Relaxed structures from a DFT study of N on O's site next to a vacancy of O in InGaZnO4 (P2/m)

They can include metastable forms and reference structures, such as a clean host or a free molecule. Learned potentials proposed many of the starting structures, and made any amorphous part.

A periodic cell (Ga24In24NO94Zn24, charge +2, net moment 1 μB), relaxed in HSE06:
167
Lattice="-9.4983 3.2922 -8.6329 -2.0037 -9.8765 8.6329 -7.7547 6.5843 8.6329" pbc="T T T"
O -11.445 4.922 -5.433
O -8.57 3.291 -5.31
In -10.504 0.014 -4.34
In -10.496 3.285 -4.32
In -7.646 1.666 -4.221
O -6.656 0.005 -3.276
O -12.403 3.258 -3.306
O -9.566 -1.622 -3.196
O -9.577 1.647 -3.164
Zn -12.443 0.007 -1.351
Ga -9.55 -1.66 -1.25
Zn -6.691 -0.016 -1.286
Zn -12.451 3.281 -1.328
Zn -12.447 6.598 -1.321
Ga -15.286 8.249 -1.304
Ga -3.781 1.64 -1.173
Ga -9.565 1.65 -1.217
Zn -6.699 3.296 -1.239
Ga -9.566 4.938 -1.219
O -10.462 -3.31 -1.043
O -10.48 -0.012 -1
O -4.704 -0.009 -1.025
O -10.485 3.296 -1.014
O -7.707 -1.675 -0.929
O -13.468 1.629 -0.855
O -7.719 1.632 -0.921
O -13.444 4.934 -0.904
O -9.472 -4.949 0.9
O -9.53 -1.681 0.921
O -3.788 -1.677 0.932
O -3.777 1.624 0.936
O -9.544 1.663 0.92
O -15.294 4.977 0.92
O -9.569 4.964 0.94
O -15.192 8.254 0.865
O -6.804 -3.36 1.014
O -6.795 -0.024 1.037
O -6.804 3.288 1.037
O -12.572 6.658 0.997
O -12.545 -3.264 1.145
O -1.001 -0.002 1.054
O -12.573 3.286 1.131
Ga -7.693 -1.678 1.232
Ga -1.937 -1.643 1.231
O -12.544 0.007 1.216
Zn -10.528 -0.013 1.243
Ga -7.704 1.63 1.236
Ga -13.457 4.961 1.241
Zn -10.525 -6.586 1.324
Zn -10.547 -3.316 1.322
Zn -4.815 -3.316 1.317
Ga -13.465 -1.633 1.273
Zn -4.811 -0.026 1.315
Ga -13.477 1.645 1.257
Zn -10.574 3.3 1.324
Zn -16.3 6.627 1.3
Ga -7.706 -4.937 1.424
O -7.669 -1.685 3.186
O -1.947 -1.642 3.181
O -10.47 -0.014 3.24
O -7.698 1.622 3.182
O -7.715 4.942 3.178
O -13.448 4.986 3.189
O -7.686 -4.966 3.292
O -10.589 -3.313 3.321
O -4.871 -3.31 3.311
O -13.535 -1.583 3.319
O -4.862 -0.03 3.302
O -13.524 1.583 3.301
O -4.888 3.213 3.291
O -10.611 3.286 3.313
O -16.414 3.403 3.261
O -10.632 6.606 3.323
O -16.347 6.651 3.299
O -13.443 8.258 3.318
In -12.346 -0.005 4.102
In -15.476 1.814 4.24
In -3.886 -4.925 4.333
In -12.498 -3.312 4.318
In -15.47 -1.802 4.338
In -9.581 -1.67 4.302
In -3.873 -1.66 4.289
In -6.749 -0.015 4.319
In -9.601 1.648 4.312
In -3.883 1.587 4.312
In -12.507 3.309 4.303
In -6.792 3.26 4.294
In -9.636 4.944 4.305
In -15.391 5.005 4.295
In -9.641 -4.944 4.381
In -6.736 -3.289 4.373
In -12.495 6.579 4.402
In -6.747 -6.579 4.496
O -2.92 -6.564 5.336
O -14.404 -3.348 5.299
O -2.902 -3.286 5.321
O -8.644 -0.014 5.331
O -14.422 3.326 5.273
O -8.668 3.292 5.318
O -8.67 -6.571 5.407
O -8.642 -3.294 5.352
O -11.558 -1.619 5.374
O -11.576 1.604 5.368
O -17.354 1.682 5.365
O -5.785 -8.24 5.515
O -11.56 -4.95 5.462
O -5.781 -4.913 5.512
O -5.786 -1.645 5.464
O -5.805 1.631 5.452
O -11.548 4.925 5.452
O -15.443 -1.584 7.245
Zn -2.938 -6.563 7.317
Zn -8.679 -3.293 7.336
Ga -11.555 -1.665 7.344
Zn -8.711 0.001 7.318
Ga -17.295 1.644 7.331
Ga -11.557 1.662 7.337
Zn -14.446 3.274 7.285
Zn -8.682 3.311 7.308
Zn -8.683 6.597 7.315
Ga -5.806 -1.641 7.391
N -12.518 -0.002 7.421
O -15.454 1.603 7.395
Ga -5.796 1.659 7.394
Ga -11.547 4.935 7.403
Ga -5.795 -4.921 7.452
O -6.698 -6.573 7.629
O -12.469 -3.29 7.566
O -6.705 -3.277 7.642
O -18.202 0.008 7.556
Zn -14.448 -0.002 7.61
O -6.709 0 7.626
O -12.466 3.293 7.557
O -6.697 3.319 7.582
O -9.724 -4.915 7.749
O -9.725 -1.669 7.718
O -9.726 1.671 7.683
O -9.705 4.955 7.715
O -3.929 -8.207 7.752
O -3.947 -4.913 7.786
O -11.582 1.601 9.545
O -5.808 -4.934 9.633
O -11.584 -1.602 9.558
O -8.823 0.012 9.648
O -5.818 -1.635 9.668
O -14.574 -0.01 9.68
O -8.785 3.292 9.668
O -8.77 -3.278 9.751
Ga -9.724 1.657 9.849
Ga -3.931 -8.234 9.89
Zn -6.825 -6.611 9.939
Ga -9.719 -4.928 9.873
Ga -9.724 -1.635 9.863
Zn -6.84 0.045 9.896
Zn -12.58 -3.265 9.967
Zn -6.804 -3.285 10.023
Ga -15.458 -1.648 10.103
Zn -12.555 0.001 10.095
O -9.73 -1.631 11.813
O -9.743 1.671 11.803
O -12.656 0.002 12.021
O -6.701 -3.301 12.114
In -8.781 -3.284 12.926
In -8.807 0.046 12.924
In -11.639 -1.648 12.983
O -7.89 -4.957 13.999
O -10.667 -3.291 13.956

A periodic cell (Ga24In24NO94Zn24, charge +1), relaxed in HSE06:
167
Lattice="-9.4983 3.2922 -8.6329 -2.0037 -9.8765 8.6329 -7.7547 6.5843 8.6329" pbc="T T T"
O -11.455 4.964 -5.45
O -8.57 3.285 -5.294
In -10.498 -0.017 -4.357
In -10.5 3.307 -4.374
In -7.617 1.647 -4.271
O -12.407 3.28 -3.379
O -6.612 -0.004 -3.275
O -9.556 -1.648 -3.189
O -9.604 1.649 -3.236
Zn -12.449 0.005 -1.361
Zn -12.447 3.292 -1.378
Zn -6.719 0.003 -1.303
Ga -9.583 1.652 -1.279
Zn -6.694 3.3 -1.31
Ga -9.559 4.941 -1.264
Zn -12.442 6.582 -1.343
Ga -9.578 -1.643 -1.246
Ga -3.784 1.64 -1.207
Ga -15.306 8.218 -1.248
O -10.48 0.007 -1.073
O -10.479 3.301 -1.068
O -10.464 -3.297 -1.044
O -13.459 1.653 -0.969
O -7.743 1.658 -0.969
O -13.454 4.932 -0.954
O -7.733 -1.646 -0.911
O -4.711 -0.067 -0.826
O -9.549 -4.922 0.928
O -9.584 -1.624 0.93
O -9.579 1.654 0.915
O -3.768 1.708 0.928
O -15.271 4.901 0.91
O -9.543 4.928 0.932
O -15.28 8.214 0.938
O -12.539 -3.257 1.037
O -6.856 -3.298 1.045
O -12.548 0.013 1.035
O -6.873 0.034 1.032
O -6.798 3.291 1.017
O -12.544 3.281 1.052
O -12.537 6.571 1.057
Ga -7.727 -4.964 1.249
Ga -1.665 -1.656 1.204
Ga -13.452 -1.624 1.249
Ga -7.751 -1.636 1.238
O -0.921 0.078 1.153
Ga -13.456 1.646 1.241
Ga -13.44 4.923 1.228
Zn -4.942 -3.52 1.289
Zn -10.572 -3.281 1.33
Zn -10.587 0.018 1.346
Zn -4.956 0.236 1.282
Ga -7.762 1.686 1.255
Zn -10.577 3.297 1.312
Zn -10.481 -6.577 1.35
Zn -16.212 6.539 1.367
O -2.016 -1.655 3.06
O -7.696 -4.946 3.191
O -4.84 -3.272 3.205
O -13.454 -1.63 3.194
O -7.712 -1.637 3.174
O -4.845 -0.032 3.193
O -13.461 1.641 3.197
O -7.715 1.664 3.194
O -13.465 4.935 3.186
O -7.692 4.933 3.182
O -13.45 8.237 3.196
O -10.604 -3.283 3.317
O -10.619 0.029 3.339
O -16.339 3.292 3.338
O -10.606 3.288 3.311
O -4.865 3.293 3.297
O -10.601 6.588 3.308
O -16.315 6.584 3.355
In -6.751 -6.591 4.34
In -3.871 -4.951 4.299
In -9.627 -4.93 4.332
In -12.505 -3.277 4.318
In -6.758 -3.289 4.286
In -15.38 -1.643 4.31
In -9.638 -1.635 4.325
In -3.885 -1.649 4.277
In -12.51 0.011 4.346
In -6.761 0.001 4.288
In -15.381 1.642 4.341
In -3.874 1.651 4.277
In -12.517 3.284 4.268
In -6.755 3.293 4.337
In -9.613 4.935 4.27
In -12.513 6.59 4.262
In -9.636 1.66 4.356
In -15.372 4.932 4.361
O -8.64 -6.577 5.336
O -2.908 -6.594 5.329
O -14.411 -3.292 5.307
O -8.646 -3.281 5.311
O -2.909 -3.282 5.265
O -14.405 -0.001 5.333
O -8.65 0.007 5.318
O -8.666 3.313 5.342
O -11.565 -4.935 5.427
O -5.789 -4.917 5.408
O -5.792 -1.646 5.385
O -5.785 1.617 5.398
O -14.375 3.29 5.357
O -11.581 4.937 5.405
O -5.82 -8.281 5.491
O -11.56 -1.635 5.45
O -17.308 1.638 5.451
O -11.575 1.7 5.499
Zn -2.945 -6.588 7.318
Zn -8.691 -3.284 7.303
Zn -14.445 -0.007 7.318
Zn -8.683 0 7.312
Zn -14.47 3.291 7.33
Zn -8.739 3.362 7.347
Ga -11.539 4.937 7.256
Zn -8.745 6.496 7.347
Ga -5.797 -4.925 7.37
Ga -11.55 -1.643 7.396
Ga -5.799 -1.644 7.356
Ga -17.323 1.631 7.394
Ga -5.802 1.639 7.366
Ga -11.537 1.653 7.434
O -6.704 -0.007 7.548
O -6.704 -6.578 7.578
O -12.469 -3.29 7.588
O -6.708 -3.283 7.551
O -18.226 -0.019 7.586
O -12.462 0.008 7.605
O -6.714 3.278 7.553
O -3.945 -8.247 7.734
O -9.722 -4.926 7.695
O -3.96 -4.929 7.677
O -15.463 -1.655 7.712
O -9.709 -1.641 7.698
O -15.472 1.634 7.709
O -9.694 1.648 7.74
O -12.464 3.356 7.811
N -9.835 4.927 7.979
O -5.79 -4.908 9.548
O -5.789 -1.647 9.547
O -11.532 -1.667 9.56
O -11.51 1.587 9.583
O -8.783 -3.298 9.669
O -14.539 -0.005 9.682
O -8.764 -0.035 9.69
O -8.655 3.201 9.787
Ga -3.913 -8.206 9.871
Ga -9.706 -4.932 9.864
Zn -12.561 -3.304 9.943
Ga -15.444 -1.657 9.871
Ga -9.693 -1.661 9.891
Ga -9.65 1.614 9.884
Zn -6.82 -6.522 9.951
Zn -6.811 -3.275 9.967
Zn -12.563 -0.057 9.975
Zn -6.796 -0.015 9.981
O -9.709 -1.664 11.84
O -9.705 1.615 11.832
O -6.859 -3.287 11.952
O -12.615 -0.025 11.963
In -8.758 -3.301 12.968
In -11.63 -1.665 12.986
In -8.754 -0.016 12.965
O -10.67 -3.325 13.977
O -7.8 -4.945 14.069

A periodic cell (Ga24In24NO94Zn24, charge -1), relaxed in HSE06:
167
Lattice="-9.4983 3.2922 -8.6329 -2.0037 -9.8765 8.6329 -7.7547 6.5843 8.6329" pbc="T T T"
O -11.46 4.919 -5.471
O -8.603 3.289 -5.321
In -10.5 0.002 -4.316
In -7.621 1.649 -4.306
In -10.5 3.295 -4.308
O -6.63 -0.001 -3.323
O -12.403 3.295 -3.309
O -9.551 -1.643 -3.175
O -9.553 1.648 -3.185
Zn -12.45 0.014 -1.326
Zn -6.683 0.002 -1.338
Ga -3.81 1.642 -1.262
Zn -12.439 3.319 -1.31
Zn -6.707 3.312 -1.318
Ga -9.589 5.015 -1.251
Zn -12.361 6.588 -1.323
Ga -9.547 -1.642 -1.235
Ga -9.551 1.67 -1.234
Ga -15.294 8.221 -1.232
O -10.452 -3.299 -1.019
O -10.464 0.007 -1.037
O -4.705 -0.012 -1.04
O -10.453 3.32 -1.047
O -7.699 -1.649 -0.932
O -7.703 1.644 -0.941
O -13.475 1.658 -0.938
O -13.469 4.964 -0.93
O -9.504 -4.963 0.92
O -3.796 -1.66 0.944
O -9.53 -1.644 0.922
O -3.802 1.648 0.919
O -9.536 1.653 0.91
O -15.313 4.918 0.933
O -15.291 8.227 0.934
O -12.551 -3.292 1.028
O -6.774 -3.302 1.028
O -12.552 0.013 1.037
O -6.788 0.004 1.038
O -1.038 -0.008 1.034
O -12.552 3.294 1.03
O -6.787 3.301 1.038
O -9.525 4.901 1.081
Ga -7.646 -4.978 1.24
Ga -7.684 -1.651 1.229
Ga -1.953 -1.655 1.243
Ga -13.48 -1.636 1.204
Ga -13.471 1.657 1.228
Ga -7.696 1.656 1.242
Ga -13.466 4.941 1.248
O -12.585 6.576 1.157
Zn -10.558 -6.592 1.326
Zn -10.547 -3.309 1.28
Zn -4.795 -3.324 1.329
Zn -10.561 0.009 1.288
Zn -4.808 -0.008 1.318
Zn -10.569 3.294 1.326
Zn -16.311 6.578 1.327
O -13.478 -1.643 3.143
O -7.691 -4.938 3.186
O -7.686 -1.651 3.175
O -1.949 -1.643 3.195
O -7.701 1.646 3.187
O -13.47 1.659 3.179
O -13.468 4.906 3.205
O -7.652 4.945 3.21
O -10.584 6.623 3.241
O -13.47 8.258 3.202
O -10.591 -3.307 3.262
O -4.855 -3.293 3.318
O -10.593 0.017 3.272
O -4.856 0.002 3.311
O -16.355 3.29 3.332
O -10.626 3.266 3.322
O -4.855 3.291 3.307
O -16.354 6.583 3.321
In -12.517 -3.307 4.226
In -12.515 0.013 4.234
In -9.624 4.947 4.23
In -12.494 6.586 4.241
In -6.745 -6.584 4.308
In -9.629 -4.935 4.315
In -3.878 -4.941 4.314
In -6.757 -3.294 4.331
In -15.381 -1.646 4.319
In -9.616 -1.646 4.252
In -3.879 -1.643 4.315
In -6.756 0.004 4.32
In -15.379 1.641 4.338
In -9.631 1.643 4.328
In -3.883 1.648 4.319
In -12.505 3.288 4.343
In -6.751 3.296 4.319
In -15.375 4.935 4.327
O -8.652 -6.571 5.323
O -2.906 -6.568 5.349
O -14.393 -3.294 5.288
O -8.671 -3.278 5.319
O -2.903 -3.289 5.324
O -11.569 -1.644 5.293
O -14.378 -0.011 5.324
O -8.661 -0.013 5.31
O -14.404 3.284 5.342
O -8.66 3.304 5.301
O -5.806 -8.242 5.43
O -11.565 -4.916 5.408
O -5.808 -4.935 5.447
O -5.807 -1.645 5.437
O -11.57 1.614 5.444
O -5.809 1.648 5.441
O -11.544 4.954 5.414
O -17.283 1.646 5.478
Ga -11.597 -1.697 7.168
Zn -2.948 -6.581 7.325
Zn -8.757 -3.257 7.343
Zn -14.404 -0.041 7.331
Zn -8.719 -0.016 7.326
Zn -14.432 3.276 7.33
Zn -8.697 3.296 7.288
Zn -8.697 6.571 7.303
Ga -5.834 -4.925 7.395
Ga -5.824 -1.641 7.389
Ga -17.282 1.629 7.417
Ga -11.546 1.62 7.402
Ga -5.809 1.646 7.396
Ga -11.55 4.933 7.358
O -6.72 -6.588 7.577
O -6.753 -3.279 7.571
O -12.417 -0.053 7.627
O -18.218 -0.008 7.59
O -6.731 0.003 7.569
O -12.445 3.282 7.572
O -6.724 3.291 7.592
O -3.969 -8.238 7.699
O -9.739 -4.936 7.71
O -3.981 -4.927 7.714
O -15.463 -1.663 7.711
O -9.81 -1.614 7.667
O -15.431 1.613 7.715
O -9.705 1.656 7.683
O -9.719 4.931 7.712
N -12.464 -3.224 7.776
O -5.835 -4.912 9.542
O -5.815 -1.646 9.551
O -11.542 1.614 9.56
O -8.867 -3.228 9.672
O -14.463 -0.035 9.684
O -8.815 -0.015 9.674
O -8.796 3.285 9.69
Zn -12.505 -3.215 9.82
Ga -3.961 -8.24 9.85
Ga -9.703 -4.914 9.883
Ga -15.441 -1.648 9.875
Ga -9.957 -1.593 9.913
Zn -12.365 -0.207 9.937
Ga -9.699 1.631 9.884
Zn -6.82 -6.579 9.953
Zn -6.89 -3.261 9.96
Zn -6.856 -0.016 9.972
O -9.701 1.648 11.838
O -9.686 -1.639 11.902
O -12.594 -0.003 11.943
O -6.855 -3.288 11.953
In -8.752 -3.288 12.978
In -11.624 -1.646 12.959
In -8.754 -0.001 12.975
O -10.676 -3.314 13.955
O -7.797 -4.941 14.087

A periodic cell (Ga24In24NO94Zn24, charge +2, net moment 1 μB), relaxed in DD-r2SCAN (24.7% exact exchange):
167
Lattice="-9.4467 3.2725 -8.5453 -1.9887 -9.8174 8.5453 -7.7065 6.545 8.5453" pbc="T T T"
O -11.38 4.883 -5.407
O -8.509 3.276 -5.306
In -10.447 0.016 -4.323
In -10.437 3.264 -4.31
In -7.607 1.66 -4.201
O -6.627 0.014 -3.265
O -12.332 3.231 -3.295
O -9.519 -1.607 -3.189
O -9.526 1.64 -3.155
Zn -12.38 0.008 -1.359
Ga -9.505 -1.645 -1.263
Zn -6.656 -0.021 -1.292
Zn -12.386 3.25 -1.335
Zn -12.372 6.554 -1.314
Ga -15.212 8.197 -1.315
Ga -9.517 1.64 -1.221
Ga -3.763 1.634 -1.167
Zn -6.655 3.272 -1.226
Ga -9.515 4.903 -1.223
O -10.408 -3.285 -1.035
O -10.43 -0.011 -1.009
O -4.679 -0.008 -1.032
O -10.432 3.274 -1.019
O -7.674 -1.669 -0.938
O -13.384 1.613 -0.853
O -7.68 1.619 -0.933
O -13.373 4.895 -0.903
O -9.355 -4.922 0.802
O -15.069 8.207 0.795
O -6.772 -3.371 0.926
O -9.476 -1.669 0.899
O -3.764 -1.664 0.903
O -9.49 1.649 0.89
O -3.76 1.624 0.915
O -15.211 4.932 0.91
O -9.515 4.93 0.907
O -12.503 6.639 0.922
O -6.758 -0.032 0.998
O -0.99 0 1.017
O -6.759 3.261 1.011
O -12.474 -3.241 1.128
O -12.511 3.259 1.122
Zn -10.453 -6.543 1.249
Ga -7.649 -1.677 1.185
Ga -1.922 -1.631 1.186
O -12.483 0.007 1.234
Zn -10.478 -0.014 1.205
Ga -7.66 1.612 1.196
Ga -13.379 4.932 1.193
Zn -16.202 6.588 1.238
Zn -10.482 -3.304 1.256
Zn -4.785 -3.298 1.263
Ga -13.396 -1.625 1.268
Zn -4.787 -0.024 1.27
Ga -13.414 1.633 1.261
Zn -10.52 3.276 1.278
Ga -7.643 -4.914 1.439
O -7.614 -1.696 3.122
O -1.935 -1.633 3.118
O -7.655 1.601 3.125
O -7.685 4.906 3.114
O -13.36 4.984 3.117
O -10.519 -3.313 3.244
O -4.858 -3.289 3.242
O -10.412 -0.018 3.186
O -4.838 -0.027 3.241
O -16.3 3.336 3.249
O -16.252 6.622 3.225
O -7.635 -4.939 3.264
O -13.481 -1.586 3.293
O -13.487 1.579 3.285
O -4.846 3.227 3.273
O -10.549 3.26 3.251
O -10.583 6.567 3.253
O -13.359 8.223 3.266
In -12.288 -0.006 4.028
In -12.424 -3.297 4.238
In -9.526 -1.668 4.222
In -3.852 -1.651 4.217
In -3.86 1.576 4.244
In -6.762 3.233 4.22
In -12.438 3.293 4.217
In -9.588 4.91 4.237
In -15.302 4.981 4.205
In -9.588 -4.916 4.331
In -3.872 -4.893 4.254
In -6.691 -3.263 4.348
In -6.708 -0.021 4.258
In -9.55 1.63 4.251
In -12.423 6.54 4.346
In -15.387 -1.785 4.417
In -15.397 1.798 4.382
In -6.704 -6.54 4.468
O -14.295 -3.378 5.246
O -2.889 -3.267 5.24
O -8.626 3.263 5.246
O -14.304 3.385 5.216
O -8.626 -6.533 5.345
O -2.919 -6.516 5.255
O -8.599 -3.273 5.286
O -11.481 -1.62 5.292
O -8.592 -0.027 5.256
O -11.511 1.593 5.292
O -17.371 1.682 5.296
O -5.748 -8.196 5.448
O -11.491 -4.929 5.386
O -5.735 -4.884 5.449
O -5.741 -1.629 5.401
O -5.774 1.619 5.382
O -11.48 4.893 5.377
O -15.354 -1.559 6.983
O -15.359 1.56 6.987
Zn -2.925 -6.513 7.219
Ga -11.481 -1.661 7.243
Zn -8.647 -0.008 7.229
Ga -17.206 1.632 7.226
Ga -11.486 1.648 7.239
Zn -14.354 3.253 7.203
Zn -8.628 3.289 7.217
Zn -8.636 6.561 7.216
Zn -8.614 -3.277 7.26
Ga -5.769 -1.637 7.332
N -12.444 -0.007 7.316
Ga -5.768 1.635 7.305
Ga -11.48 4.904 7.308
Ga -5.758 -4.886 7.383
O -6.654 -6.531 7.527
O -12.389 -3.274 7.473
O -6.665 -3.261 7.522
O -18.103 0.007 7.482
Zn -14.37 0.001 7.471
O -6.669 -0.005 7.533
O -12.385 3.27 7.474
O -6.653 3.289 7.505
O -9.662 -1.664 7.628
O -9.664 1.652 7.583
O -9.648 4.926 7.613
O -3.906 -8.15 7.658
O -9.666 -4.887 7.654
O -3.919 -4.877 7.705
O -11.517 -1.591 9.428
O -11.509 1.586 9.423
O -5.779 -4.892 9.521
O -5.789 -1.644 9.527
O -14.498 0.001 9.512
O -8.759 0.01 9.539
O -8.73 3.273 9.537
O -8.7 -3.263 9.648
Ga -9.658 -4.901 9.743
Ga -9.663 -1.629 9.726
Ga -9.659 1.646 9.709
Ga -3.903 -8.184 9.761
Zn -12.504 -3.246 9.828
Zn -6.792 0.024 9.814
Zn -6.779 -6.56 9.852
Zn -6.752 -3.265 9.994
Ga -15.351 -1.63 9.989
Zn -12.481 -0.002 9.955
O -9.687 1.669 11.648
O -9.696 -1.622 11.653
O -12.601 0.003 11.866
O -6.639 -3.273 12.058
In -8.769 0.05 12.745
In -8.749 -3.267 12.756
In -11.577 -1.637 12.819
O -10.623 -3.272 13.791
O -7.921 -4.933 13.85

A periodic cell (Ga24In24NO94Zn24, charge +1), relaxed in DD-r2SCAN (24.7% exact exchange):
167
Lattice="-9.4467 3.2725 -8.5453 -1.9887 -9.8174 8.5453 -7.7065 6.545 8.5453" pbc="T T T"
O -11.39 4.932 -5.391
O -8.52 3.263 -5.238
In -10.438 -0.018 -4.308
In -10.44 3.286 -4.323
In -7.573 1.636 -4.22
O -12.334 3.261 -3.331
O -9.501 -1.64 -3.151
O -6.571 -0.007 -3.237
O -9.549 1.637 -3.193
Zn -12.374 0.001 -1.33
Zn -6.677 0 -1.28
Ga -9.528 1.639 -1.254
Zn -12.372 3.271 -1.347
Zn -6.651 3.277 -1.283
Zn -12.368 6.543 -1.317
Ga -9.523 -1.635 -1.224
Ga -3.762 1.625 -1.188
Ga -9.503 4.91 -1.24
Ga -15.219 8.169 -1.225
O -10.417 0.004 -1.052
O -10.402 -3.279 -1.027
O -13.382 1.64 -0.955
O -7.697 1.644 -0.956
O -10.416 3.279 -1.046
O -7.687 -1.639 -0.902
O -13.377 4.903 -0.94
O -4.684 -0.071 -0.815
O -9.489 -4.894 0.923
O -9.523 -1.618 0.925
O -9.518 1.641 0.908
O -3.742 1.691 0.925
O -15.181 4.87 0.902
O -9.484 4.899 0.926
O -15.19 8.164 0.929
O -6.812 -3.278 1.038
O -12.465 -3.243 1.027
O -12.473 0.01 1.021
O -6.829 0.029 1.024
O -12.47 3.26 1.037
O -6.755 3.268 1.006
O -12.464 6.532 1.045
O -0.914 0.075 1.148
Ga -7.677 -4.934 1.235
Ga -13.371 -1.619 1.233
Ga -7.702 -1.629 1.225
Ga -1.654 -1.647 1.2
Ga -13.375 1.633 1.222
Ga -7.71 1.672 1.239
Ga -13.36 4.893 1.208
Zn -10.419 -6.539 1.334
Zn -4.907 -3.49 1.275
Zn -10.51 -3.265 1.312
Zn -10.525 0.015 1.326
Zn -4.92 0.222 1.268
Zn -10.514 3.275 1.289
Zn -16.118 6.5 1.349
O -2.003 -1.647 3.04
O -7.664 -1.629 3.146
O -13.387 4.904 3.148
O -7.642 4.901 3.149
O -7.648 -4.919 3.161
O -4.807 -3.251 3.177
O -13.372 -1.622 3.161
O -4.812 -0.038 3.166
O -13.381 1.627 3.161
O -7.666 1.652 3.163
O -13.371 8.189 3.162
O -10.54 -3.266 3.284
O -10.555 0.026 3.304
O -16.243 3.271 3.301
O -10.541 3.264 3.271
O -4.835 3.27 3.265
O -16.218 6.545 3.321
O -10.535 6.549 3.269
In -6.715 -3.271 4.248
In -3.849 1.639 4.24
In -12.442 3.262 4.218
In -9.555 4.904 4.222
In -12.438 6.549 4.214
In -6.708 -6.554 4.301
In -9.568 -4.902 4.294
In -3.845 -4.923 4.26
In -12.43 -3.259 4.279
In -15.288 -1.635 4.269
In -9.579 -1.627 4.285
In -3.86 -1.641 4.252
In -12.435 0.009 4.304
In -6.719 -0.002 4.25
In -15.29 1.631 4.297
In -9.577 1.649 4.313
In -6.713 3.271 4.298
In -15.28 4.9 4.318
O -2.887 -3.267 5.225
O -2.888 -6.557 5.282
O -8.586 -6.539 5.291
O -14.324 -3.273 5.261
O -8.592 -3.263 5.265
O -5.758 -1.639 5.342
O -14.319 -0.003 5.285
O -8.598 0.006 5.272
O -14.287 3.268 5.305
O -8.614 3.293 5.293
O -11.512 4.906 5.346
O -5.784 -8.237 5.439
O -11.495 -4.908 5.381
O -5.752 -4.89 5.362
O -11.491 -1.626 5.402
O -17.205 1.626 5.401
O -5.749 1.605 5.353
O -11.506 1.691 5.446
Zn -8.635 -3.266 7.241
Zn -8.628 0 7.25
Ga -11.473 4.905 7.183
Zn -2.922 -6.552 7.256
Ga -5.761 -4.9 7.306
Ga -11.481 -1.633 7.331
Ga -5.765 -1.637 7.295
Zn -14.355 -0.007 7.254
Ga -17.22 1.62 7.328
Ga -5.768 1.628 7.302
Zn -14.38 3.27 7.263
Zn -8.682 3.341 7.282
Zn -8.688 6.455 7.28
Ga -11.468 1.645 7.365
O -6.658 -6.545 7.508
O -12.392 -3.271 7.519
O -6.665 -3.268 7.485
O -18.119 -0.019 7.516
O -12.385 0.01 7.533
O -6.663 -0.009 7.482
O -6.674 3.258 7.484
O -9.662 -4.9 7.619
O -3.934 -4.904 7.605
O -15.371 -1.644 7.636
O -9.65 -1.632 7.622
O -15.38 1.624 7.633
O -3.919 -8.203 7.657
O -9.635 1.64 7.662
O -12.389 3.336 7.734
N -9.783 4.896 7.904
O -5.751 -4.884 9.456
O -11.459 -1.655 9.466
O -5.751 -1.639 9.452
O -11.438 1.58 9.491
O -8.728 -3.279 9.57
O -14.449 -0.005 9.582
O -8.711 -0.034 9.59
O -8.601 3.182 9.693
Ga -3.884 -8.161 9.771
Zn -6.776 -6.489 9.846
Ga -9.641 -4.905 9.761
Zn -12.485 -3.283 9.833
Ga -9.631 -1.652 9.787
Ga -15.348 -1.646 9.768
Ga -9.59 1.605 9.783
Zn -6.769 -3.259 9.858
Zn -12.486 -0.054 9.869
Zn -6.755 -0.016 9.872
O -9.647 -1.655 11.719
O -9.644 1.604 11.715
O -6.814 -3.27 11.829
O -12.536 -0.026 11.842
In -8.701 -3.283 12.839
In -8.698 -0.018 12.836
In -11.556 -1.656 12.856
O -10.602 -3.309 13.839
O -7.748 -4.917 13.934
